Relaxed structures: I4/mcm Zr2Si(101) on P63/mmc Ti(0001)

5 cells of Zr2Si(101) on 18 of Ti(0001), with [1-3-1] along [7-5-20]; the film is strained by −1.2% and −3.3% in the plane and +1.1% along its normal. The learned potential PET-MAD placed the film on the substrate, for up to three pairs of terminations. DFT then relaxed up to 6 Å on each side of the interface, with the rest of the substrate held and the rest of the film rigid, and the same atoms of each slab alone.

The interface (30 Si, 90 Ti and 60 Zr atoms), relaxed in r2SCAN+rVV10:
180
Lattice="-2.93 10.1498 0 -11.72 -5.0749 0 0 0 35.84" pbc="T T F"
Ti -10.264 -4.228 6.847
Ti -11.729 -1.69 6.847
Ti -8.799 -1.69 6.847
Ti -5.869 -1.69 6.847
Ti -13.194 0.847 6.847
Ti -10.264 0.847 6.847
Ti -7.334 0.847 6.847
Ti -4.404 0.847 6.847
Ti -1.474 0.847 6.847
Ti -11.729 3.385 6.847
Ti -8.799 3.385 6.847
Ti -5.869 3.385 6.847
Ti -2.939 3.385 6.847
Ti -10.264 5.922 6.847
Ti -7.334 5.922 6.847
Ti -4.404 5.922 6.847
Ti -5.869 8.46 6.847
Ti -2.939 8.46 6.847
Ti -11.72 -3.384 9.018
Ti -8.79 -3.384 9.018
Ti -10.255 -0.847 9.018
Ti -7.325 -0.847 9.018
Ti -4.395 -0.847 9.018
Ti -11.72 1.69 9.018
Ti -8.79 1.69 9.018
Ti -5.86 1.69 9.018
Ti -2.93 1.69 9.018
Ti -13.185 4.228 9.018
Ti -10.255 4.228 9.018
Ti -7.325 4.228 9.018
Ti -4.395 4.228 9.018
Ti -1.465 4.228 9.018
Ti -8.79 6.765 9.018
Ti -5.86 6.765 9.018
Ti -2.93 6.765 9.018
Ti -4.395 9.303 9.018
Ti -10.255 -4.229 11.377
Ti -11.72 -1.692 11.377
Ti -8.79 -1.692 11.377
Ti -5.86 -1.692 11.377
Ti -13.185 0.846 11.377
Ti -10.255 0.846 11.377
Ti -7.325 0.846 11.377
Ti -4.395 0.846 11.377
Ti -1.465 0.846 11.377
Ti -11.72 3.383 11.377
Ti -8.79 3.383 11.377
Ti -5.86 3.383 11.377
Ti -2.93 3.383 11.377
Ti -10.255 5.921 11.377
Ti -7.325 5.921 11.377
Ti -4.395 5.921 11.377
Ti -5.86 8.458 11.377
Ti -2.93 8.458 11.377
Ti -11.789 -3.376 13.585
Ti -5.841 1.703 13.65
Ti -7.305 4.142 13.648
Ti -8.876 6.765 13.586
Ti -2.965 6.767 13.587
Ti -8.754 -3.283 13.664
Ti -10.201 -0.82 13.709
Ti -11.6 1.737 13.672
Ti -8.766 1.699 13.668
Ti -2.929 1.737 13.659
Ti -13.19 4.125 13.689
Ti -1.484 4.186 13.707
Ti -10.314 4.259 13.741
Ti -5.756 6.829 13.678
Ti -7.321 -0.852 13.759
Ti -4.364 -0.888 13.758
Ti -4.376 4.21 13.784
Ti -4.433 9.305 13.755
Ti -7.375 5.934 15.53
Ti -10.343 -4.196 15.591
Ti -13.088 0.909 15.639
Ti -4.394 0.96 15.839
Ti -11.534 -1.694 15.885
Ti -7.125 0.833 15.93
Ti -5.778 -1.791 15.959
Ti -1.433 0.819 15.953
Ti -10.259 0.884 15.989
Ti -8.854 3.468 15.968
Ti -10.315 5.929 15.983
Ti -4.342 5.898 16.01
Ti -2.999 8.385 15.958
Ti -5.973 3.479 16.075
Ti -2.605 3.516 16.448
Ti -11.934 3.601 16.36
Ti -5.917 8.641 16.442
Ti -8.666 -1.474 16.486
Zr -7.343 6.269 18.029
Zr -9.741 -3.84 18.077
Zr -8.535 1.313 18.143
Si -0.706 2.13 18.11
Zr -2.065 6.273 18.061
Si -7.112 -2.944 18.213
Zr -3.282 1.164 18.195
Si -5.872 1.983 18.206
Si -11.15 2.044 18.293
Si -4.676 7.167 18.266
Zr -11.024 -0.655 18.632
Zr -3.467 9.556 18.647
Zr -5.795 -0.658 18.656
Zr -9.911 4.441 18.675
Zr -4.587 4.383 18.685
Zr -8.541 -1.362 20.046
Zr -3.248 -1.393 20.034
Zr -12.632 3.709 19.99
Zr -7.346 3.71 19.988
Zr -2.098 3.711 20.022
Si -12.452 0.987 20.433
Si -6.013 6.055 20.432
Si -7.19 0.982 20.47
Si -1.935 0.975 20.511
Si -11.315 6.069 20.457
Zr -11.043 -3.302 20.739
Zr -9.837 1.769 20.816
Zr -4.583 1.751 20.799
Zr -8.68 6.838 20.751
Zr -3.393 6.85 20.792
Zr -11.079 -0.767 22.102
Zr -5.809 -0.778 22.114
Zr -9.909 4.32 22.111
Zr -4.631 4.312 22.109
Zr -3.461 9.381 22.121
Si -8.452 0.002 22.493
Si -3.177 -0.003 22.486
Si -12.559 5.08 22.463
Si -7.283 5.075 22.465
Si -2.01 5.077 22.484
Zr -8.295 -2.717 22.884
Zr -12.392 2.358 22.878
Zr -7.118 2.358 22.887
Zr -1.845 2.358 22.895
Zr -5.948 7.427 22.88
Zr -11.073 -3.362 24.191
Zr -9.901 1.713 24.191
Zr -4.627 1.713 24.191
Zr -8.729 6.788 24.191
Zr -3.455 6.788 24.191
Si -9.733 -1.011 24.58
Si -4.459 -1.011 24.58
Si -13.835 4.064 24.58
Si -8.561 4.064 24.58
Si -3.287 4.064 24.58
Zr -12.378 -0.261 24.955
Zr -7.104 -0.261 24.955
Zr -1.83 -0.261 24.955
Zr -11.206 4.814 24.955
Zr -5.932 4.814 24.955
Zr -8.36 -2.764 26.29
Zr -12.462 2.311 26.29
Zr -7.188 2.311 26.29
Zr -1.914 2.311 26.29
Zr -6.016 7.386 26.29
Si -11.002 -2.002 26.651
Si -5.728 -2.002 26.651
Si -9.83 3.073 26.651
Si -4.556 3.073 26.651
Si -3.384 8.148 26.651
Zr -9.65 0.348 27.072
Zr -4.376 0.348 27.072
Zr -13.752 5.422 27.072
Zr -8.478 5.422 27.072
Zr -3.204 5.423 27.072
Zr -12.351 -0.261 28.295
Zr -7.077 -0.261 28.295
Zr -1.804 -0.261 28.295
Zr -11.18 4.814 28.295
Zr -5.905 4.814 28.295
Si -12.262 -2.956 28.788
Si -6.988 -2.956 28.788
Si -11.09 2.119 28.788
Si -5.816 2.119 28.788
Si -4.644 7.194 28.788
Zr -9.629 -2.26 29.005
Zr -13.731 2.815 29.005
Zr -8.457 2.815 29.005
Zr -3.183 2.815 29.005
Zr -7.285 7.89 29.005

The strained slab of I4/mcm Zr2Si(101) alone (30 Si and 60 Zr atoms), relaxed in r2SCAN+rVV10:
90
Lattice="-2.93 10.1498 0 -11.72 -5.0749 0 0 0 24" pbc="T T F"
Zr -9.684 -3.825 6.537
Zr -8.512 1.25 6.536
Zr -3.238 1.249 6.537
Zr -7.34 6.325 6.536
Zr -2.066 6.324 6.537
Si -11.159 1.998 6.763
Si -5.885 1.998 6.763
Si -0.611 1.998 6.763
Si -9.987 7.073 6.763
Si -4.713 7.073 6.763
Zr -11.064 -0.707 7.241
Zr -5.79 -0.707 7.241
Zr -9.892 4.368 7.241
Zr -4.618 4.368 7.241
Zr -3.446 9.443 7.241
Zr -8.497 -1.319 8.461
Zr -3.223 -1.319 8.461
Zr -12.599 3.756 8.461
Zr -7.325 3.756 8.461
Zr -2.051 3.756 8.461
Si -12.403 1.028 8.891
Si -7.129 1.028 8.891
Si -1.855 1.028 8.891
Si -11.231 6.103 8.891
Si -5.957 6.103 8.891
Zr -10.945 -3.292 9.244
Zr -9.773 1.782 9.243
Zr -4.499 1.782 9.243
Zr -8.601 6.857 9.243
Zr -3.327 6.857 9.243
Zr -11.051 -0.735 10.582
Zr -5.777 -0.735 10.582
Zr -9.879 4.34 10.582
Zr -4.605 4.34 10.582
Zr -3.433 9.415 10.582
Si -8.418 0.022 10.952
Si -3.144 0.022 10.952
Si -12.52 5.097 10.952
Si -7.246 5.097 10.952
Si -1.972 5.097 10.952
Zr -8.256 -2.702 11.352
Zr -12.358 2.373 11.352
Zr -7.084 2.373 11.352
Zr -1.81 2.373 11.352
Zr -5.912 7.448 11.352
Zr -11.031 -3.326 12.656
Zr -9.859 1.749 12.656
Zr -4.585 1.749 12.656
Zr -8.687 6.824 12.656
Zr -3.413 6.824 12.656
Si -9.691 -0.975 13.045
Si -4.417 -0.975 13.045
Si -13.793 4.1 13.045
Si -8.519 4.1 13.045
Si -3.245 4.1 13.045
Zr -12.337 -0.225 13.42
Zr -7.063 -0.225 13.42
Zr -1.789 -0.225 13.42
Zr -11.165 4.85 13.42
Zr -5.891 4.85 13.42
Zr -8.319 -2.728 14.755
Zr -12.421 2.347 14.755
Zr -7.147 2.347 14.755
Zr -1.873 2.347 14.755
Zr -5.975 7.422 14.755
Si -10.961 -1.966 15.116
Si -5.687 -1.966 15.116
Si -9.789 3.109 15.116
Si -4.515 3.109 15.116
Si -3.343 8.184 15.116
Zr -9.609 0.383 15.537
Zr -4.335 0.383 15.537
Zr -13.711 5.458 15.537
Zr -8.437 5.458 15.537
Zr -3.163 5.458 15.537
Zr -12.31 -0.225 16.759
Zr -7.036 -0.225 16.759
Zr -1.762 -0.225 16.759
Zr -11.138 4.85 16.759
Zr -5.864 4.85 16.759
Si -12.221 -2.92 17.253
Si -6.947 -2.92 17.253
Si -11.049 2.155 17.253
Si -5.775 2.155 17.253
Si -4.603 7.23 17.253
Zr -9.587 -2.224 17.47
Zr -13.689 2.85 17.47
Zr -8.415 2.85 17.47
Zr -3.141 2.85 17.47
Zr -7.243 7.925 17.47
